Relaxed structures from a DFT study of O at the Σ3 (112)[1-10] symmetric tilt grain boundary in fcc Cu

They can include metastable forms and reference structures, such as a clean host or a free molecule. Learned potentials proposed many of the starting structures, and made any amorphous part.

A periodic cell (Cu232O), relaxed in r2SCAN with the first 20 atoms held:
233
Lattice="5.0567 6.1932 0 -5.0567 6.1932 0 0 0 42.5377" pbc="T T T"
Cu 0 0.061 0.922
Cu -1.264 4.151 0.874
Cu 1.264 4.15 0.874
Cu -2.528 6.254 0.922
Cu 0 6.254 0.922
Cu 2.528 6.254 0.922
Cu -1.264 10.344 0.874
Cu 1.264 10.344 0.874
Cu -2.529 3.63 40.982
Cu 0 3.63 40.982
Cu 2.529 3.63 40.982
Cu 0 9.823 40.982
Cu -3.793 5.758 41.424
Cu -1.264 5.758 41.424
Cu 1.264 5.758 41.424
Cu 3.793 5.758 41.424
Cu -1.264 1.926 42.401
Cu 1.264 1.926 42.401
Cu -1.264 8.119 42.401
Cu 1.264 8.119 42.401
Cu 0.001 2.327 2.018
Cu -2.527 8.521 2.018
Cu 0.001 8.52 2.018
Cu 2.53 8.521 2.018
Cu -3.791 6.579 2.951
Cu -1.263 6.579 2.951
Cu 1.266 6.579 2.951
Cu 3.794 6.579 2.951
Cu -2.526 4.494 3.225
Cu 0.003 4.494 3.225
Cu 2.531 4.494 3.225
Cu 0.003 10.687 3.225
Cu -1.262 2.532 4.197
Cu 1.266 2.533 4.196
Cu -1.262 8.726 4.196
Cu 1.266 8.726 4.196
Cu 0.001 0.483 5.017
Cu -2.527 6.676 5.017
Cu 0.001 6.676 5.016
Cu 2.53 6.677 5.017
Cu -1.264 4.612 5.536
Cu 1.265 4.612 5.536
Cu -1.264 10.806 5.535
Cu 1.265 10.805 5.536
Cu 0.001 2.578 6.377
Cu -2.528 8.771 6.376
Cu 0.001 8.771 6.376
Cu 2.529 8.771 6.376
Cu -3.794 6.699 7.137
Cu -1.265 6.699 7.136
Cu 1.263 6.699 7.136
Cu 3.792 6.7 7.137
Cu -2.531 4.638 7.776
Cu -0.002 4.639 7.775
Cu 2.526 4.639 7.776
Cu -0.002 10.832 7.775
Cu -1.267 2.585 8.555
Cu 1.262 2.585 8.555
Cu -1.266 8.778 8.554
Cu 1.262 8.778 8.554
Cu -0.003 0.518 9.292
Cu -2.532 6.71 9.292
Cu -0.003 6.711 9.291
Cu 2.525 6.71 9.291
Cu -1.269 4.65 9.98
Cu 3.789 4.65 9.98
Cu 1.259 4.65 9.98
Cu 1.259 10.843 9.981
Cu -0.004 2.59 10.736
Cu -2.533 8.784 10.736
Cu -0.005 8.784 10.734
Cu 2.523 8.783 10.736
Cu -3.797 6.719 11.463
Cu -1.269 6.719 11.463
Cu 1.259 6.72 11.463
Cu 3.787 6.72 11.464
Cu -2.535 4.657 12.167
Cu -0.006 4.657 12.169
Cu 2.522 4.657 12.168
Cu -0.007 10.849 12.17
Cu -1.271 2.595 12.921
Cu 1.258 2.595 12.92
Cu -1.269 8.789 12.919
Cu 1.256 8.789 12.919
Cu -0.008 0.532 13.639
Cu -2.534 6.727 13.64
Cu -0.008 6.726 13.639
Cu 2.519 6.727 13.64
Cu -3.8 4.663 14.348
Cu -1.273 4.662 14.349
Cu 1.256 4.662 14.349
Cu 3.783 4.662 14.348
Cu -0.009 2.6 15.113
Cu -2.535 8.794 15.112
Cu -0.009 8.794 15.116
Cu 2.517 8.794 15.112
Cu -3.8 6.737 15.811
Cu -1.269 6.735 15.818
Cu 1.25 6.734 15.818
Cu 3.781 6.736 15.81
Cu -2.542 4.667 16.522
Cu -0.01 4.67 16.518
Cu 2.522 4.667 16.522
Cu -0.01 10.859 16.515
Cu -1.274 2.608 17.319
Cu 1.253 2.608 17.319
Cu -1.275 8.795 17.325
Cu 1.253 8.795 17.324
Cu -0.011 0.543 17.965
Cu -2.535 6.745 17.976
Cu 2.512 6.746 17.976
Cu -0.012 6.761 18.006
Cu 3.785 4.642 18.684
Cu -1.273 4.687 18.668
Cu 1.25 4.687 18.668
Cu 1.248 10.835 18.684
Cu -0.013 2.623 19.583
Cu -2.542 8.837 19.571
Cu -0.012 8.83 19.616
Cu 2.518 8.837 19.572
Cu -3.799 6.62 20.073
Cu 3.775 6.621 20.073
Cu -1.284 6.752 20.146
Cu 1.259 6.752 20.146
Cu -1.282 4.379 21.029
Cu 1.256 4.38 21.029
Cu -1.272 10.441 21.121
Cu 1.248 10.44 21.121
Cu -1.523 2.149 21.773
Cu 1.498 2.149 21.771
Cu -0.014 12.368 22.145
Cu -2.551 6.135 22.166
Cu -0.013 6.124 22.161
Cu 2.526 6.136 22.167
Cu -1.225 8.226 22.287
Cu 1.199 8.226 22.29
O -0.011 1.891 22.962
Cu -2.552 3.901 23.302
Cu -0.012 3.877 23.272
Cu 2.526 3.9 23.301
Cu -0.013 10.132 23.315
Cu -3.793 5.85 24.245
Cu 3.767 5.849 24.244
Cu -1.272 5.862 24.203
Cu 1.245 5.862 24.203
Cu -0.014 7.967 24.61
Cu -2.508 7.95 24.657
Cu 2.481 7.95 24.655
Cu -0.014 1.71 24.89
Cu -1.288 3.774 25.528
Cu 1.261 3.774 25.528
Cu -1.277 9.954 25.529
Cu 1.25 9.954 25.529
Cu -0.013 5.841 26.309
Cu -2.538 5.85 26.32
Cu 2.512 5.85 26.32
Cu -0.013 12.02 26.345
Cu -1.264 7.9 26.926
Cu 1.241 7.9 26.926
Cu -1.295 1.711 26.97
Cu 1.272 1.711 26.969
Cu -2.546 3.76 27.719
Cu -0.011 3.76 27.715
Cu 2.523 3.76 27.72
Cu -0.011 9.944 27.72
Cu -3.8 5.818 28.48
Cu -1.275 5.821 28.461
Cu 1.255 5.821 28.461
Cu 3.779 5.818 28.479
Cu -0.009 7.879 29.148
Cu -0.009 1.687 29.157
Cu -2.53 7.881 29.152
Cu 2.512 7.881 29.151
Cu -1.275 3.742 29.899
Cu 1.257 3.742 29.899
Cu -1.271 9.935 29.907
Cu 1.253 9.934 29.906
Cu -2.533 5.803 30.639
Cu -0.009 5.805 30.629
Cu 2.517 5.804 30.639
Cu -0.008 11.997 30.641
Cu -1.274 1.67 31.342
Cu 1.259 1.67 31.342
Cu -1.27 7.864 31.345
Cu 1.255 7.864 31.345
Cu -2.535 3.728 32.085
Cu -0.007 3.728 32.082
Cu 2.521 3.728 32.086
Cu -0.007 9.922 32.09
Cu -3.798 5.787 32.813
Cu -1.268 5.787 32.811
Cu 1.256 5.787 32.811
Cu 3.786 5.787 32.813
Cu -0.005 1.655 33.521
Cu -2.534 7.848 33.524
Cu -0.005 7.848 33.525
Cu 2.523 7.848 33.524
Cu -1.268 3.713 34.272
Cu 1.259 3.713 34.272
Cu -1.269 9.906 34.274
Cu 1.26 9.906 34.275
Cu -2.531 5.772 34.987
Cu -0.004 5.771 34.988
Cu 2.524 5.771 34.986
Cu -0.004 11.965 34.988
Cu -1.267 1.641 35.698
Cu 1.261 1.641 35.699
Cu -1.267 7.834 35.699
Cu 1.262 7.833 35.699
Cu -2.531 3.698 36.471
Cu -0.003 3.698 36.471
Cu 2.525 3.698 36.472
Cu -0.003 9.891 36.472
Cu -3.794 5.753 37.158
Cu -1.266 5.752 37.158
Cu 1.263 5.752 37.158
Cu 3.79 5.753 37.157
Cu -0.001 1.627 37.865
Cu -2.529 7.82 37.864
Cu -0.001 7.82 37.864
Cu 2.528 7.82 37.864
Cu -1.265 3.681 38.691
Cu 1.264 3.681 38.691
Cu -1.265 9.874 38.691
Cu 1.263 9.874 38.691
Cu -2.528 5.73 39.313
Cu 0 5.73 39.312
Cu 2.528 5.73 39.312
Cu 0 11.924 39.311
Cu -1.263 1.611 40.018
Cu 1.266 1.611 40.018
Cu -1.263 7.804 40.018
Cu 1.265 7.804 40.018

A periodic cell (Cu232O), relaxed in r2SCAN with the first 20 atoms held:
233
Lattice="5.0567 6.1932 0 -5.0567 6.1932 0 0 0 42.5377" pbc="T T T"
Cu 0 0.061 0.922
Cu -1.264 4.151 0.874
Cu 1.264 4.15 0.874
Cu -2.528 6.254 0.922
Cu 0 6.254 0.922
Cu 2.528 6.254 0.922
Cu -1.264 10.344 0.874
Cu 1.264 10.344 0.874
Cu -2.529 3.63 40.982
Cu 0 3.63 40.982
Cu 2.529 3.63 40.982
Cu 0 9.823 40.982
Cu -3.793 5.758 41.424
Cu -1.264 5.758 41.424
Cu 1.264 5.758 41.424
Cu 3.793 5.758 41.424
Cu -1.264 1.926 42.401
Cu 1.264 1.926 42.401
Cu -1.264 8.119 42.401
Cu 1.264 8.119 42.401
Cu 0.001 2.325 2.02
Cu -2.527 8.519 2.02
Cu 0.001 8.519 2.02
Cu 2.529 8.519 2.019
Cu -3.791 6.574 2.951
Cu -1.263 6.574 2.951
Cu 1.265 6.574 2.951
Cu 3.793 6.574 2.95
Cu -2.526 4.489 3.231
Cu 0.002 4.489 3.231
Cu 2.53 4.489 3.231
Cu 0.002 10.682 3.231
Cu -1.263 2.524 4.199
Cu 1.266 2.524 4.2
Cu -1.263 8.717 4.2
Cu 1.265 8.717 4.2
Cu 0 0.471 5.018
Cu -2.528 6.664 5.018
Cu 0 6.664 5.019
Cu 2.529 6.664 5.018
Cu -1.265 4.6 5.542
Cu 1.263 4.599 5.543
Cu -1.265 10.793 5.543
Cu 1.264 10.793 5.543
Cu -0.001 2.563 6.38
Cu -2.529 8.756 6.381
Cu -0.001 8.756 6.381
Cu 2.527 8.756 6.38
Cu -3.795 6.684 7.14
Cu -1.267 6.684 7.14
Cu 1.262 6.683 7.14
Cu 3.79 6.684 7.139
Cu -2.532 4.622 7.782
Cu -0.005 4.622 7.782
Cu 2.524 4.622 7.782
Cu -0.004 10.816 7.782
Cu -1.268 2.567 8.561
Cu 1.26 2.567 8.56
Cu -1.269 8.761 8.561
Cu 1.26 8.76 8.561
Cu -0.006 0.499 9.296
Cu -2.534 6.692 9.297
Cu -0.005 6.692 9.297
Cu 2.523 6.692 9.296
Cu -1.271 4.631 9.988
Cu 1.258 4.631 9.987
Cu -1.271 10.824 9.987
Cu 1.257 10.824 9.986
Cu -0.007 2.571 10.742
Cu -2.535 8.763 10.743
Cu -0.007 8.764 10.742
Cu 2.521 8.764 10.742
Cu -3.801 6.699 11.469
Cu -1.272 6.699 11.469
Cu 1.257 6.699 11.469
Cu 3.785 6.699 11.469
Cu -2.538 4.635 12.175
Cu -0.008 4.636 12.175
Cu 2.52 4.636 12.176
Cu -0.01 10.829 12.176
Cu -1.273 2.574 12.929
Cu 1.254 2.575 12.929
Cu -1.273 8.768 12.931
Cu 1.256 8.767 12.929
Cu -0.012 0.511 13.646
Cu -2.54 6.705 13.644
Cu -0.009 6.705 13.644
Cu 2.52 6.705 13.646
Cu -1.276 4.641 14.351
Cu 1.254 4.641 14.356
Cu 3.782 4.64 14.359
Cu 1.252 10.834 14.356
Cu -0.012 2.577 15.126
Cu -2.542 8.773 15.126
Cu -0.009 8.773 15.126
Cu 2.517 8.771 15.126
Cu -3.808 6.715 15.818
Cu -1.277 6.714 15.812
Cu 1.255 6.715 15.818
Cu 3.78 6.713 15.827
Cu -2.539 4.64 16.522
Cu -0.015 4.64 16.521
Cu 2.512 4.647 16.529
Cu -0.009 10.84 16.529
Cu -1.278 2.576 17.344
Cu 1.25 2.588 17.347
Cu -1.277 8.78 17.334
Cu 1.252 8.781 17.348
Cu -0.011 0.54 17.993
Cu -2.544 6.72 17.964
Cu -0.011 6.72 17.964
Cu 2.512 6.733 17.993
Cu -1.279 4.621 18.68
Cu 1.245 4.654 18.688
Cu 3.778 4.665 18.672
Cu 1.255 10.847 18.689
Cu -0.011 2.627 19.646
Cu -2.542 8.821 19.606
Cu -0.015 8.821 19.606
Cu 2.511 8.82 19.647
Cu -1.278 6.61 20.055
Cu -3.797 6.691 20.107
Cu 1.241 6.693 20.108
Cu 3.778 6.721 20.122
Cu -1.277 10.586 21.046
Cu -1.277 4.283 21.093
Cu 1.256 4.319 21.076
Cu 1.246 10.511 21.078
Cu -1.278 8.29 21.726
Cu 1.203 2.098 22.049
Cu -2.531 6.169 22.141
Cu -0.025 6.169 22.14
Cu 1.297 8.29 22.052
Cu -1.279 2.076 22.188
Cu 2.502 6.181 22.158
Cu -0.001 12.375 22.159
Cu -2.533 3.931 23.282
Cu -0.023 3.931 23.282
Cu 2.444 3.957 23.272
Cu 0.055 10.15 23.273
O -1.279 8.719 23.618
Cu -3.801 5.887 24.2
Cu -1.278 5.866 24.224
Cu 1.245 5.887 24.2
Cu 3.779 5.897 24.204
Cu -0.022 1.796 24.557
Cu 2.523 7.989 24.558
Cu -2.625 7.913 24.815
Cu 0.07 7.915 24.814
Cu -1.277 3.779 25.515
Cu 1.231 3.797 25.528
Cu 1.27 9.99 25.529
Cu -1.277 10.03 25.588
Cu -2.54 5.861 26.33
Cu -0.013 5.862 26.329
Cu 2.512 5.874 26.303
Cu -0.009 12.068 26.303
Cu -1.276 1.734 26.897
Cu 1.228 1.733 26.951
Cu -1.276 7.93 26.985
Cu 1.277 7.926 26.951
Cu -2.53 3.783 27.72
Cu -0.02 3.784 27.719
Cu 2.505 3.783 27.72
Cu 0.001 9.977 27.72
Cu -3.805 5.846 28.47
Cu -1.274 5.847 28.479
Cu 1.257 5.846 28.47
Cu 3.783 5.854 28.453
Cu -0.015 1.714 29.142
Cu 2.526 7.907 29.143
Cu -2.543 7.907 29.16
Cu -0.002 7.907 29.16
Cu -1.272 3.767 29.907
Cu 1.253 3.766 29.902
Cu -1.273 9.965 29.897
Cu 1.258 9.96 29.903
Cu -2.537 5.828 30.64
Cu -0.006 5.828 30.64
Cu 2.523 5.828 30.632
Cu -0.01 12.022 30.631
Cu -1.271 1.694 31.341
Cu 1.254 1.692 31.343
Cu -1.271 7.889 31.342
Cu 1.262 7.886 31.343
Cu -2.535 3.751 32.088
Cu -0.006 3.75 32.087
Cu 2.522 3.75 32.084
Cu -0.007 9.944 32.084
Cu -3.8 5.808 32.812
Cu -1.27 5.809 32.814
Cu 1.261 5.808 32.811
Cu 3.787 5.808 32.81
Cu -0.005 1.676 33.524
Cu -2.533 7.869 33.521
Cu -0.004 7.868 33.521
Cu 2.525 7.869 33.524
Cu -1.268 3.732 34.274
Cu 1.261 3.732 34.274
Cu -1.268 9.925 34.272
Cu 1.259 9.925 34.274
Cu -2.532 5.789 34.987
Cu -0.002 5.789 34.987
Cu 2.526 5.788 34.987
Cu -0.004 11.982 34.987
Cu -1.267 1.656 35.7
Cu 1.262 1.656 35.698
Cu -1.266 7.85 35.697
Cu 1.262 7.85 35.698
Cu -2.531 3.712 36.473
Cu -0.002 3.712 36.472
Cu 2.527 3.712 36.472
Cu -0.002 9.905 36.472
Cu -3.794 5.765 37.158
Cu -1.265 5.765 37.156
Cu 1.263 5.765 37.158
Cu 3.791 5.765 37.158
Cu 0 1.637 37.864
Cu -2.528 7.83 37.864
Cu 0 7.83 37.864
Cu 2.527 7.83 37.864
Cu -1.264 3.688 38.691
Cu 1.264 3.688 38.691
Cu -1.265 9.882 38.692
Cu 1.264 9.881 38.691
Cu -2.528 5.736 39.311
Cu 0 5.736 39.311
Cu 2.528 5.736 39.312
Cu 0 11.93 39.312
Cu -1.262 1.614 40.017
Cu 1.266 1.614 40.017
Cu -1.262 7.807 40.017
Cu 1.265 7.808 40.017

A periodic cell (Cu232O), relaxed in r2SCAN with the first 20 atoms held:
233
Lattice="5.0567 6.1932 0 -5.0567 6.1932 0 0 0 42.5377" pbc="T T T"
Cu 0 0.061 0.922
Cu -1.264 4.151 0.874
Cu 1.264 4.15 0.874
Cu -2.528 6.254 0.922
Cu 0 6.254 0.922
Cu 2.528 6.254 0.922
Cu -1.264 10.344 0.874
Cu 1.264 10.344 0.874
Cu -2.529 3.63 40.982
Cu 0 3.63 40.982
Cu 2.529 3.63 40.982
Cu 0 9.823 40.982
Cu -3.793 5.758 41.424
Cu -1.264 5.758 41.424
Cu 1.264 5.758 41.424
Cu 3.793 5.758 41.424
Cu -1.264 1.926 42.401
Cu 1.264 1.926 42.401
Cu -1.264 8.119 42.401
Cu 1.264 8.119 42.401
Cu 0.001 2.329 2.02
Cu -2.527 8.522 2.019
Cu 0.001 8.522 2.019
Cu 2.53 8.522 2.019
Cu -3.791 6.582 2.954
Cu -1.263 6.583 2.953
Cu 1.266 6.583 2.953
Cu 3.794 6.582 2.953
Cu -2.525 4.498 3.225
Cu 0.003 4.498 3.226
Cu 2.531 4.498 3.225
Cu 0.003 10.691 3.226
Cu -1.262 2.539 4.199
Cu 1.267 2.539 4.199
Cu -1.262 8.732 4.199
Cu 1.267 8.732 4.199
Cu 0.002 0.492 5.021
Cu -2.527 6.685 5.021
Cu 0.002 6.685 5.02
Cu 2.53 6.685 5.02
Cu -1.263 4.621 5.539
Cu 1.265 4.621 5.538
Cu -1.263 10.814 5.539
Cu 1.265 10.814 5.538
Cu 0.001 2.588 6.381
Cu -2.528 8.781 6.381
Cu 0 8.781 6.38
Cu 2.529 8.781 6.381
Cu -3.793 6.711 7.142
Cu -1.265 6.711 7.141
Cu 1.264 6.71 7.14
Cu 3.792 6.711 7.141
Cu -2.531 4.651 7.78
Cu -0.002 4.651 7.78
Cu 2.526 4.651 7.78
Cu -0.002 10.844 7.78
Cu -1.266 2.598 8.561
Cu 1.262 2.598 8.561
Cu -1.267 8.791 8.561
Cu 1.262 8.791 8.561
Cu -0.004 0.532 9.298
Cu -2.531 6.725 9.298
Cu -0.003 6.724 9.297
Cu 2.525 6.725 9.297
Cu -3.797 4.664 9.987
Cu -1.269 4.664 9.986
Cu 1.259 4.665 9.987
Cu 3.788 4.665 9.986
Cu -0.004 2.606 10.744
Cu -2.533 8.799 10.744
Cu -0.005 8.799 10.743
Cu 2.524 8.799 10.743
Cu -3.798 6.736 11.47
Cu -1.269 6.736 11.471
Cu 1.259 6.736 11.47
Cu 3.786 6.737 11.471
Cu -2.534 4.674 12.176
Cu -0.007 4.674 12.177
Cu 2.522 4.674 12.176
Cu -0.008 10.867 12.176
Cu -1.271 2.614 12.931
Cu 1.258 2.613 12.932
Cu -1.27 8.807 12.931
Cu 1.257 8.806 12.929
Cu -0.009 0.552 13.647
Cu -2.535 6.745 13.647
Cu -0.006 6.746 13.649
Cu 2.519 6.746 13.649
Cu -3.801 4.681 14.355
Cu -1.274 4.683 14.358
Cu 1.256 4.681 14.357
Cu 3.784 4.682 14.358
Cu -0.01 2.621 15.128
Cu -2.536 8.814 15.128
Cu -0.008 8.814 15.129
Cu 2.518 8.814 15.128
Cu -3.803 6.758 15.818
Cu -1.272 6.758 15.822
Cu 1.254 6.756 15.829
Cu 3.781 6.758 15.822
Cu -2.541 4.688 16.528
Cu -0.013 4.689 16.526
Cu 2.521 4.689 16.526
Cu -0.008 10.881 16.528
Cu -1.277 2.631 17.346
Cu 1.253 2.632 17.341
Cu -1.274 8.825 17.346
Cu 1.253 8.817 17.345
Cu -0.014 0.576 17.976
Cu -2.538 6.769 17.977
Cu -0.015 6.777 17.994
Cu 2.52 6.777 17.993
Cu -3.805 4.67 18.689
Cu -1.277 4.696 18.686
Cu 1.252 4.713 18.671
Cu 3.781 4.695 18.686
Cu -0.019 2.676 19.613
Cu -2.535 8.868 19.613
Cu -0.017 8.861 19.642
Cu 2.52 8.862 19.641
Cu -3.805 6.669 20.075
Cu -1.279 6.718 20.115
Cu 3.782 6.718 20.114
Cu 1.252 6.763 20.123
Cu 1.252 4.466 21.045
Cu -1.274 4.371 21.09
Cu 1.252 10.517 21.103
Cu -1.278 10.563 21.091
Cu 1.251 2.258 21.74
Cu -1.315 2.141 22.017
Cu -1.242 8.333 22.022
Cu 1.249 8.301 22.136
Cu -2.518 6.187 22.153
Cu -0.021 6.221 22.189
Cu 2.522 6.222 22.189
Cu 5.02 6.188 22.153
Cu -2.526 3.894 23.276
Cu -0.016 3.912 23.264
Cu 2.515 3.914 23.263
Cu -0.032 10.087 23.277
O -3.811 7.401 23.355
Cu -1.266 5.841 24.233
Cu 1.25 5.847 24.218
Cu 3.765 5.841 24.233
Cu -3.807 5.7 24.302
Cu -0.003 7.941 24.525
Cu 2.501 7.941 24.524
Cu -0.096 1.774 24.722
Cu -2.463 7.968 24.718
Cu -1.293 3.75 25.506
Cu 1.249 3.761 25.514
Cu -1.266 9.944 25.506
Cu 1.248 9.891 25.53
Cu -2.531 5.804 26.349
Cu -0.014 5.815 26.315
Cu 2.513 5.815 26.315
Cu -0.026 11.996 26.349
Cu -1.296 1.687 26.902
Cu 1.25 1.68 26.929
Cu -1.261 7.881 26.901
Cu 1.25 7.864 26.889
Cu -2.545 3.719 27.717
Cu -0.016 3.726 27.701
Cu 2.518 3.726 27.701
Cu -0.01 9.912 27.717
Cu -3.805 5.793 28.476
Cu -1.27 5.792 28.466
Cu 1.252 5.793 28.452
Cu 3.773 5.792 28.466
Cu -0.017 1.66 29.129
Cu 2.515 7.85 29.128
Cu -2.533 7.853 29.129
Cu -0.009 7.85 29.128
Cu -1.274 3.715 29.892
Cu 1.253 3.713 29.884
Cu -1.276 9.909 29.892
Cu 1.254 9.907 29.899
Cu -2.535 5.779 30.63
Cu -0.006 5.777 30.628
Cu 2.514 5.777 30.628
Cu -0.013 11.972 30.63
Cu -1.275 1.647 31.328
Cu 1.256 1.646 31.323
Cu -1.271 7.841 31.328
Cu 1.255 7.84 31.328
Cu -2.536 3.705 32.078
Cu -0.007 3.704 32.075
Cu 2.518 3.705 32.075
Cu -0.01 9.899 32.079
Cu -3.8 5.766 32.802
Cu -1.27 5.767 32.803
Cu 1.257 5.767 32.806
Cu 3.783 5.768 32.803
Cu -0.005 1.636 33.511
Cu -2.535 7.829 33.512
Cu -0.006 7.829 33.515
Cu 2.521 7.829 33.514
Cu -1.269 3.696 34.265
Cu 1.258 3.695 34.266
Cu -1.271 9.89 34.265
Cu 1.258 9.889 34.266
Cu -2.533 5.756 34.98
Cu -0.005 5.756 34.982
Cu 2.523 5.755 34.982
Cu -0.005 11.949 34.98
Cu -1.268 1.627 35.691
Cu 1.26 1.627 35.692
Cu -1.269 7.821 35.691
Cu 1.26 7.82 35.693
Cu -2.532 3.686 36.466
Cu -0.004 3.687 36.466
Cu 2.525 3.686 36.466
Cu -0.004 9.88 36.466
Cu -3.795 5.743 37.153
Cu -1.267 5.743 37.154
Cu 1.262 5.742 37.154
Cu 3.79 5.742 37.153
Cu -0.002 1.618 37.861
Cu -2.53 7.812 37.861
Cu -0.002 7.811 37.861
Cu 2.527 7.811 37.86
Cu -1.265 3.675 38.687
Cu 1.263 3.675 38.687
Cu -1.265 9.868 38.687
Cu 1.263 9.868 38.687
Cu -2.529 5.726 39.31
Cu -0.001 5.725 39.31
Cu 2.528 5.725 39.31
Cu 0 11.919 39.31
Cu -1.264 1.609 40.016
Cu 1.265 1.608 40.016
Cu -1.263 7.802 40.016
Cu 1.265 7.802 40.016
